Relaxed structures from a DFT study of TiCl4 adsorbed on Mo(110), with half a layer of O in threefold hollows (2×1)

They can include metastable forms and reference structures, such as a clean host or a free molecule. Learned potentials proposed many of the starting structures, and made any amorphous part.

A slab (Cl4Mo64O8Ti), relaxed in r2SCAN+rVV10 with the first 32 atoms held:
77
Lattice="10.8912 0 0 -3.6304 10.2683 0 0 0 29" pbc="T T F"
Mo 0.908 1.284 5
Mo 3.63 1.284 5
Mo 6.353 1.284 5
Mo 9.076 1.284 5
Mo 0 3.851 5
Mo 2.723 3.851 5
Mo 5.446 3.851 5
Mo 8.168 3.851 5
Mo -0.908 6.418 5
Mo 1.815 6.418 5
Mo 4.538 6.418 5
Mo 7.261 6.418 5
Mo -1.815 8.985 5
Mo 0.908 8.985 5
Mo 3.63 8.985 5
Mo 6.353 8.985 5
Mo 0 0 7.223
Mo 2.723 0 7.223
Mo 5.446 0 7.223
Mo 8.168 0 7.223
Mo -0.908 2.567 7.223
Mo 1.815 2.567 7.223
Mo 4.538 2.567 7.223
Mo 7.261 2.567 7.223
Mo -1.815 5.134 7.223
Mo 0.908 5.134 7.223
Mo 3.63 5.134 7.223
Mo 6.353 5.134 7.223
Mo -2.723 7.701 7.223
Mo 0 7.701 7.223
Mo 2.723 7.701 7.223
Mo 5.446 7.701 7.223
Mo 3.616 1.304 9.427
Mo 9.055 1.311 9.415
Mo 2.702 3.856 9.425
Mo 8.144 3.866 9.431
Mo 1.807 6.438 9.436
Mo 7.244 6.433 9.43
Mo 0.906 8.99 9.433
Mo 6.357 8.997 9.43
Mo 0.902 1.291 9.48
Mo 6.343 1.295 9.482
Mo -0.003 3.858 9.483
Mo 5.436 3.863 9.492
Mo -0.927 6.438 9.483
Mo 4.522 6.43 9.485
Mo -1.813 8.994 9.487
Mo 3.638 8.996 9.482
Mo 5.348 0.063 11.616
Mo 10.786 0.122 11.603
Mo 4.424 2.639 11.64
Mo 9.869 2.621 11.637
Mo 3.496 5.178 11.613
Mo 8.925 5.218 11.623
Mo 5.485 7.718 11.64
Mo 1.836 2.533 11.695
Mo 7.271 2.541 11.703
Mo 0.904 5.077 11.675
Mo 6.341 5.105 11.702
Mo -0.005 7.657 11.671
Mo 2.545 7.726 11.721
Mo 8.061 7.716 11.718
Mo -0.882 10.227 11.682
Mo 4.544 10.255 11.666
O 1.328 0.908 12.799
O 6.761 0.911 12.803
O 0.372 3.46 12.803
O 5.832 3.485 12.817
O -0.523 6.017 12.789
O -1.332 8.63 12.824
O 4.901 6.098 12.888
O 4.138 8.623 12.89
Cl 6.909 8.011 13.974
Cl 2.161 7.032 14.21
Ti 4.493 7.377 14.48
Cl 4.894 5.702 15.865
Cl 4.418 9.059 15.905

A slab (Cl4Mo64O8Ti), relaxed in r2SCAN+rVV10 with the first 32 atoms held:
77
Lattice="10.8912 0 0 -3.6304 10.2683 0 0 0 29" pbc="T T F"
Mo 0.908 1.284 5
Mo 3.63 1.284 5
Mo 6.353 1.284 5
Mo 9.076 1.284 5
Mo 0 3.851 5
Mo 2.723 3.851 5
Mo 5.446 3.851 5
Mo 8.168 3.851 5
Mo -0.908 6.418 5
Mo 1.815 6.418 5
Mo 4.538 6.418 5
Mo 7.261 6.418 5
Mo -1.815 8.985 5
Mo 0.908 8.985 5
Mo 3.63 8.985 5
Mo 6.353 8.985 5
Mo 0 0 7.223
Mo 2.723 0 7.223
Mo 5.446 0 7.223
Mo 8.168 0 7.223
Mo -0.908 2.567 7.223
Mo 1.815 2.567 7.223
Mo 4.538 2.567 7.223
Mo 7.261 2.567 7.223
Mo -1.815 5.134 7.223
Mo 0.908 5.134 7.223
Mo 3.63 5.134 7.223
Mo 6.353 5.134 7.223
Mo -2.723 7.701 7.223
Mo 0 7.701 7.223
Mo 2.723 7.701 7.223
Mo 5.446 7.701 7.223
Mo 3.626 1.303 9.438
Mo 9.051 1.296 9.426
Mo 2.719 3.85 9.429
Mo 8.151 3.862 9.43
Mo 1.802 6.426 9.421
Mo 7.266 6.439 9.44
Mo 0.894 9.003 9.421
Mo 6.336 8.999 9.418
Mo 0.902 1.284 9.474
Mo 6.334 1.307 9.501
Mo -0.011 3.846 9.47
Mo 5.436 3.865 9.486
Mo -0.911 6.425 9.491
Mo 4.546 6.437 9.462
Mo -1.813 9.002 9.476
Mo 3.612 8.996 9.481
Mo 10.773 0.017 11.625
Mo 5.333 0.065 11.639
Mo 9.84 2.674 11.621
Mo 3.538 5.196 11.614
Mo 5.396 7.692 11.647
Mo 2.59 7.784 11.636
Mo 1.803 2.495 11.686
Mo 7.268 2.545 11.71
Mo 4.363 2.594 11.716
Mo 0.945 5.101 11.675
Mo 6.394 5.148 11.655
Mo 9.03 5.156 11.684
Mo 0.007 7.673 11.66
Mo 8.013 7.809 11.68
Mo -0.903 10.206 11.666
Mo 4.546 10.246 11.694
O 1.251 0.849 12.786
O 6.742 0.907 12.815
O 0.388 3.423 12.794
O -0.403 6.052 12.792
O -1.355 8.626 12.817
O 4.036 8.636 12.805
O 5.037 6.045 12.922
O 6.065 3.533 13.079
Cl 7.841 6.083 13.648
Cl 2.415 5.652 13.852
Ti 4.788 4.494 14.021
Cl 3.505 2.485 14.116
Cl 5.125 5.037 16.142

A slab (Cl4Mo64O8Ti), relaxed in r2SCAN+rVV10 with the first 32 atoms held:
77
Lattice="10.8912 0 0 -3.6304 10.2683 0 0 0 29" pbc="T T F"
Mo 0.908 1.284 5
Mo 3.63 1.284 5
Mo 6.353 1.284 5
Mo 9.076 1.284 5
Mo 0 3.851 5
Mo 2.723 3.851 5
Mo 5.446 3.851 5
Mo 8.168 3.851 5
Mo -0.908 6.418 5
Mo 1.815 6.418 5
Mo 4.538 6.418 5
Mo 7.261 6.418 5
Mo -1.815 8.985 5
Mo 0.908 8.985 5
Mo 3.63 8.985 5
Mo 6.353 8.985 5
Mo 0 0 7.223
Mo 2.723 0 7.223
Mo 5.446 0 7.223
Mo 8.168 0 7.223
Mo -0.908 2.567 7.223
Mo 1.815 2.567 7.223
Mo 4.538 2.567 7.223
Mo 7.261 2.567 7.223
Mo -1.815 5.134 7.223
Mo 0.908 5.134 7.223
Mo 3.63 5.134 7.223
Mo 6.353 5.134 7.223
Mo -2.723 7.701 7.223
Mo 0 7.701 7.223
Mo 2.723 7.701 7.223
Mo 5.446 7.701 7.223
Mo 3.622 1.294 9.431
Mo 9.042 1.296 9.421
Mo -0.005 3.84 9.45
Mo 2.714 3.863 9.422
Mo 8.16 3.859 9.41
Mo 1.818 6.417 9.436
Mo 7.24 6.446 9.43
Mo 0.897 8.982 9.418
Mo 0.902 1.295 9.469
Mo 6.332 1.293 9.484
Mo 5.446 3.858 9.491
Mo -0.912 6.426 9.473
Mo 4.52 6.422 9.481
Mo -1.83 9.001 9.501
Mo 3.624 8.997 9.483
Mo 6.338 9.002 9.463
Mo 5.334 0.044 11.622
Mo 9.859 2.626 11.603
Mo 6.404 5.138 11.586
Mo 9.005 5.272 11.582
Mo 0.018 7.676 11.647
Mo 8.119 0.022 11.675
Mo 10.732 0.096 11.681
Mo 1.812 2.515 11.662
Mo 4.343 2.621 11.693
Mo 0.936 5.106 11.686
Mo 3.623 5.122 11.679
Mo 2.584 7.749 11.668
Mo 5.434 7.738 11.715
Mo 8.116 7.746 11.692
Mo -0.894 10.206 11.666
Mo 7.317 2.619 11.751
O 1.354 0.914 12.8
O 6.683 0.989 12.802
O 0.379 3.412 12.781
O -0.501 6.038 12.786
O -1.295 8.609 12.829
O 4.009 8.691 12.803
O 5.116 6.002 12.951
O 6.823 3.892 13.356
Cl 6.869 8.613 13.639
Cl 2.365 5.951 13.671
Ti 5.283 4.439 14.065
Cl 4.144 2.411 14.207
Cl 5.342 5.19 16.148

A slab (Cl4Mo64O8Ti), relaxed in r2SCAN+rVV10 with the first 32 atoms held:
77
Lattice="10.8912 0 0 -3.6304 10.2683 0 0 0 29" pbc="T T F"
Mo 0.908 1.284 5
Mo 3.63 1.284 5
Mo 6.353 1.284 5
Mo 9.076 1.284 5
Mo 0 3.851 5
Mo 2.723 3.851 5
Mo 5.446 3.851 5
Mo 8.168 3.851 5
Mo -0.908 6.418 5
Mo 1.815 6.418 5
Mo 4.538 6.418 5
Mo 7.261 6.418 5
Mo -1.815 8.985 5
Mo 0.908 8.985 5
Mo 3.63 8.985 5
Mo 6.353 8.985 5
Mo 0 0 7.223
Mo 2.723 0 7.223
Mo 5.446 0 7.223
Mo 8.168 0 7.223
Mo -0.908 2.567 7.223
Mo 1.815 2.567 7.223
Mo 4.538 2.567 7.223
Mo 7.261 2.567 7.223
Mo -1.815 5.134 7.223
Mo 0.908 5.134 7.223
Mo 3.63 5.134 7.223
Mo 6.353 5.134 7.223
Mo -2.723 7.701 7.223
Mo 0 7.701 7.223
Mo 2.723 7.701 7.223
Mo 5.446 7.701 7.223
Mo 3.626 1.303 9.438
Mo 9.051 1.297 9.426
Mo 2.718 3.85 9.429
Mo 8.151 3.862 9.43
Mo 1.802 6.427 9.421
Mo 7.266 6.439 9.439
Mo 0.894 9.003 9.421
Mo 6.336 8.999 9.418
Mo 0.902 1.284 9.474
Mo 6.334 1.306 9.501
Mo -0.011 3.846 9.47
Mo 5.436 3.865 9.485
Mo -0.911 6.425 9.491
Mo 4.545 6.437 9.462
Mo -1.813 9.002 9.476
Mo 3.612 8.996 9.482
Mo 10.773 0.017 11.625
Mo 5.333 0.064 11.64
Mo 9.84 2.675 11.621
Mo 3.54 5.196 11.613
Mo 5.397 7.693 11.646
Mo 2.589 7.782 11.639
Mo 1.803 2.496 11.687
Mo 7.269 2.545 11.711
Mo 4.363 2.595 11.715
Mo 0.945 5.102 11.675
Mo 6.395 5.147 11.655
Mo 9.03 5.156 11.684
Mo 0.006 7.674 11.66
Mo 8.013 7.81 11.68
Mo -0.903 10.206 11.667
Mo 4.546 10.246 11.694
O 1.251 0.849 12.786
O 6.742 0.907 12.815
O 0.388 3.424 12.795
O -0.404 6.053 12.791
O -1.356 8.626 12.817
O 4.038 8.637 12.805
O 5.038 6.045 12.921
O 6.067 3.533 13.082
Cl 7.842 6.084 13.648
Cl 2.413 5.677 13.842
Ti 4.792 4.495 14.019
Cl 3.494 2.498 14.113
Cl 5.138 5.04 16.138

A slab (Cl4Mo64O8Ti), relaxed in rev-vdW-DF2 with the first 32 atoms held:
77
Lattice="10.9054 0 0 -3.6351 10.2817 0 0 0 29.0377" pbc="T T F"
Mo 0.909 1.286 5.007
Mo 3.635 1.286 5.007
Mo 6.361 1.286 5.007
Mo 9.088 1.286 5.007
Mo 0 3.856 5.007
Mo 2.727 3.856 5.007
Mo 5.453 3.856 5.007
Mo 8.179 3.856 5.007
Mo -0.909 6.426 5.007
Mo 1.817 6.426 5.007
Mo 4.544 6.426 5.007
Mo 7.27 6.426 5.007
Mo -1.817 8.997 5.007
Mo 0.909 8.997 5.007
Mo 3.635 8.997 5.007
Mo 6.361 8.997 5.007
Mo 0 0 7.232
Mo 2.727 0 7.232
Mo 5.453 0 7.232
Mo 8.179 0 7.232
Mo -0.909 2.57 7.232
Mo 1.817 2.57 7.232
Mo 4.544 2.57 7.232
Mo 7.27 2.57 7.232
Mo -1.817 5.141 7.232
Mo 0.909 5.141 7.232
Mo 3.635 5.141 7.232
Mo 6.361 5.141 7.232
Mo -2.727 7.711 7.232
Mo 0 7.711 7.232
Mo 2.727 7.711 7.232
Mo 5.453 7.711 7.232
Mo 3.62 1.308 9.444
Mo 9.065 1.308 9.43
Mo 8.156 3.865 9.433
Mo 7.258 6.439 9.431
Mo 0.898 9.01 9.435
Mo 6.365 9.018 9.43
Mo 0.903 1.298 9.494
Mo 6.353 1.292 9.496
Mo -0.009 3.858 9.489
Mo 2.711 3.869 9.454
Mo 5.432 3.871 9.506
Mo -0.927 6.444 9.489
Mo 1.809 6.44 9.458
Mo 4.523 6.433 9.501
Mo -1.823 9.005 9.503
Mo 3.629 9.012 9.483
Mo 5.357 0.053 11.644
Mo 10.796 0.111 11.627
Mo 9.877 2.65 11.645
Mo 8.939 5.235 11.63
Mo 5.45 7.696 11.581
Mo 7.28 2.528 11.709
Mo 1.82 2.55 11.711
Mo 4.427 2.673 11.663
Mo 0.875 5.107 11.688
Mo 6.386 5.11 11.692
Mo 3.517 5.168 11.718
Mo -0.027 7.695 11.671
Mo 2.547 7.784 11.689
Mo 8.051 7.778 11.75
Mo 4.546 10.247 11.686
Mo -0.886 10.268 11.696
O 1.321 0.917 12.826
O 6.77 0.896 12.834
O 0.374 3.467 12.837
O 5.875 3.486 12.837
O -0.543 6.055 12.81
O 5.06 6.111 12.902
O 4.173 8.569 12.927
O -1.333 8.665 12.851
Cl 2.417 6.243 13.802
Cl 7.02 8.187 14.184
Ti 4.836 7.356 14.496
Cl 5.271 5.671 15.867
Cl 3.846 8.749 15.905

A slab (Cl4Mo64O8Ti), relaxed in vdW-DF2 with the first 32 atoms held:
77
Lattice="11.1831 0 0 -3.7277 10.5435 0 0 0 29.7772" pbc="T T F"
Mo 0.932 1.318 5.134
Mo 3.727 1.318 5.134
Mo 6.523 1.318 5.134
Mo 9.319 1.318 5.134
Mo 0 3.954 5.134
Mo 2.796 3.954 5.134
Mo 5.592 3.954 5.134
Mo 8.387 3.954 5.134
Mo -0.932 6.59 5.134
Mo 1.864 6.59 5.134
Mo 4.66 6.59 5.134
Mo 7.456 6.59 5.134
Mo -1.864 9.226 5.134
Mo 0.932 9.226 5.134
Mo 3.727 9.226 5.134
Mo 6.523 9.226 5.134
Mo 0 0 7.417
Mo 2.796 0 7.417
Mo 5.592 0 7.417
Mo 8.387 0 7.417
Mo -0.932 2.636 7.417
Mo 1.864 2.636 7.417
Mo 4.66 2.636 7.417
Mo 7.456 2.636 7.417
Mo -1.864 5.272 7.417
Mo 0.932 5.272 7.417
Mo 3.727 5.272 7.417
Mo 6.523 5.272 7.417
Mo -2.796 7.907 7.417
Mo 0 7.907 7.417
Mo 2.796 7.907 7.417
Mo 5.592 7.907 7.417
Mo 0.931 1.331 9.735
Mo 3.714 1.342 9.689
Mo 6.518 1.325 9.742
Mo 9.295 1.342 9.671
Mo -0.003 3.958 9.734
Mo 2.782 3.969 9.696
Mo 8.362 3.965 9.676
Mo -0.948 6.609 9.727
Mo 1.86 6.611 9.706
Mo 7.444 6.603 9.668
Mo -1.866 9.233 9.745
Mo 0.921 9.239 9.675
Mo 3.724 9.245 9.735
Mo 6.526 9.252 9.665
Mo 5.571 3.973 9.754
Mo 4.643 6.597 9.751
Mo 5.488 0.034 11.949
Mo 11.059 0.115 11.92
Mo 10.108 2.7 11.945
Mo 9.143 5.362 11.925
Mo 5.611 7.885 11.871
Mo 1.885 2.599 12.016
Mo 7.48 2.577 12.019
Mo 4.518 2.755 11.963
Mo 0.911 5.21 11.974
Mo 6.564 5.232 12.003
Mo 3.584 5.288 12.036
Mo -0.01 7.873 11.97
Mo 2.59 7.992 11.996
Mo 8.24 7.976 12.027
Mo -0.886 10.513 12
Mo 4.686 10.496 11.998
O 1.351 0.924 13.12
O 6.935 0.903 13.137
O 0.369 3.538 13.127
O 6.022 3.565 13.139
O -0.553 6.186 13.092
O -1.384 8.866 13.138
O 5.197 6.282 13.218
O 4.318 8.765 13.251
Cl 2.49 6.452 14.236
Cl 7.174 8.31 14.7
Ti 4.942 7.519 14.894
Cl 5.3 5.778 16.273
Cl 3.983 8.985 16.303

A slab (Cl4Mo64O8Ti), relaxed in rev-vdW-DF2 with the first 32 atoms held:
77
Lattice="10.9054 0 0 -3.6351 10.2817 0 0 0 29.0377" pbc="T T F"
Mo 0.909 1.286 5.007
Mo 3.635 1.286 5.007
Mo 6.361 1.286 5.007
Mo 9.088 1.286 5.007
Mo 0 3.856 5.007
Mo 2.727 3.856 5.007
Mo 5.453 3.856 5.007
Mo 8.179 3.856 5.007
Mo -0.909 6.426 5.007
Mo 1.817 6.426 5.007
Mo 4.544 6.426 5.007
Mo 7.27 6.426 5.007
Mo -1.817 8.997 5.007
Mo 0.909 8.997 5.007
Mo 3.635 8.997 5.007
Mo 6.361 8.997 5.007
Mo 0 0 7.232
Mo 2.727 0 7.232
Mo 5.453 0 7.232
Mo 8.179 0 7.232
Mo -0.909 2.57 7.232
Mo 1.817 2.57 7.232
Mo 4.544 2.57 7.232
Mo 7.27 2.57 7.232
Mo -1.817 5.141 7.232
Mo 0.909 5.141 7.232
Mo 3.635 5.141 7.232
Mo 6.361 5.141 7.232
Mo -2.727 7.711 7.232
Mo 0 7.711 7.232
Mo 2.727 7.711 7.232
Mo 5.453 7.711 7.232
Mo 3.624 1.297 9.441
Mo 9.052 1.299 9.433
Mo 2.716 3.87 9.433
Mo 8.167 3.864 9.423
Mo 1.82 6.425 9.447
Mo 7.248 6.455 9.44
Mo 0.897 8.995 9.429
Mo 0.902 1.297 9.48
Mo 6.341 1.294 9.497
Mo -0.006 3.846 9.463
Mo 5.451 3.862 9.501
Mo -0.914 6.434 9.485
Mo 4.525 6.431 9.492
Mo -1.835 9.014 9.51
Mo 3.628 9.007 9.495
Mo 6.347 9.014 9.474
Mo 5.334 0.053 11.636
Mo 9.866 2.637 11.619
Mo 6.406 5.147 11.596
Mo 9.015 5.283 11.599
Mo 8.122 0.028 11.687
Mo 10.746 0.1 11.699
Mo 1.804 2.525 11.672
Mo 4.354 2.625 11.7
Mo 0.933 5.117 11.702
Mo 3.629 5.13 11.698
Mo 0.012 7.69 11.658
Mo 2.585 7.761 11.684
Mo 5.433 7.752 11.725
Mo 8.128 7.765 11.701
Mo -0.905 10.228 11.679
Mo 7.316 2.624 11.771
O 1.358 0.922 12.827
O 6.7 0.984 12.831
O 0.378 3.422 12.807
O -0.5 6.05 12.811
O 4.013 8.704 12.826
O -1.292 8.624 12.854
O 5.122 6.017 12.968
O 6.873 3.911 13.375
Cl 2.362 5.967 13.683
Cl 6.877 8.627 13.65
Ti 5.314 4.448 14.087
Cl 4.159 2.425 14.219
Cl 5.379 5.211 16.169

A slab (Cl4Mo64O8Ti), relaxed in vdW-DF2 with the first 32 atoms held:
77
Lattice="11.1831 0 0 -3.7277 10.5435 0 0 0 29.7772" pbc="T T F"
Mo 0.932 1.318 5.134
Mo 3.727 1.318 5.134
Mo 6.523 1.318 5.134
Mo 9.319 1.318 5.134
Mo 0 3.954 5.134
Mo 2.796 3.954 5.134
Mo 5.592 3.954 5.134
Mo 8.387 3.954 5.134
Mo -0.932 6.59 5.134
Mo 1.864 6.59 5.134
Mo 4.66 6.59 5.134
Mo 7.456 6.59 5.134
Mo -1.864 9.226 5.134
Mo 0.932 9.226 5.134
Mo 3.727 9.226 5.134
Mo 6.523 9.226 5.134
Mo 0 0 7.417
Mo 2.796 0 7.417
Mo 5.592 0 7.417
Mo 8.387 0 7.417
Mo -0.932 2.636 7.417
Mo 1.864 2.636 7.417
Mo 4.66 2.636 7.417
Mo 7.456 2.636 7.417
Mo -1.864 5.272 7.417
Mo 0.932 5.272 7.417
Mo 3.727 5.272 7.417
Mo 6.523 5.272 7.417
Mo -2.796 7.907 7.417
Mo 0 7.907 7.417
Mo 2.796 7.907 7.417
Mo 5.592 7.907 7.417
Mo 0.924 1.327 9.721
Mo 3.717 1.332 9.68
Mo 6.501 1.331 9.741
Mo 9.276 1.325 9.67
Mo -0.004 3.946 9.709
Mo 2.787 3.97 9.67
Mo 8.379 3.964 9.672
Mo -0.934 6.599 9.732
Mo 1.868 6.585 9.69
Mo 4.653 6.591 9.731
Mo 7.435 6.621 9.68
Mo 0.915 9.226 9.662
Mo 3.718 9.229 9.737
Mo 6.511 9.242 9.719
Mo 5.593 3.964 9.76
Mo -1.875 9.242 9.757
Mo 5.458 0.065 11.932
Mo 10.092 2.677 11.92
Mo 6.581 5.273 11.899
Mo 9.236 5.448 11.902
Mo 2.667 7.992 11.932
Mo 8.349 0.02 11.99
Mo 10.993 0.104 11.994
Mo 1.862 2.57 11.964
Mo 4.423 2.696 12.009
Mo 0.993 5.242 12.008
Mo 3.685 5.253 12
Mo 0.057 7.874 11.964
Mo 5.603 7.935 12.025
Mo 8.329 7.941 12.013
Mo -0.903 10.471 11.979
Mo 7.528 2.693 12.092
O 1.387 0.929 13.109
O 6.867 1.007 13.125
O 0.358 3.484 13.079
O -0.488 6.195 13.113
O -1.312 8.832 13.147
O 4.11 8.896 13.111
O 5.242 6.148 13.286
O 6.928 3.988 13.712
Cl 7.076 8.801 14.064
Cl 2.461 5.751 14.22
Ti 5.405 4.605 14.49
Cl 4.276 2.514 14.632
Cl 5.63 5.385 16.583
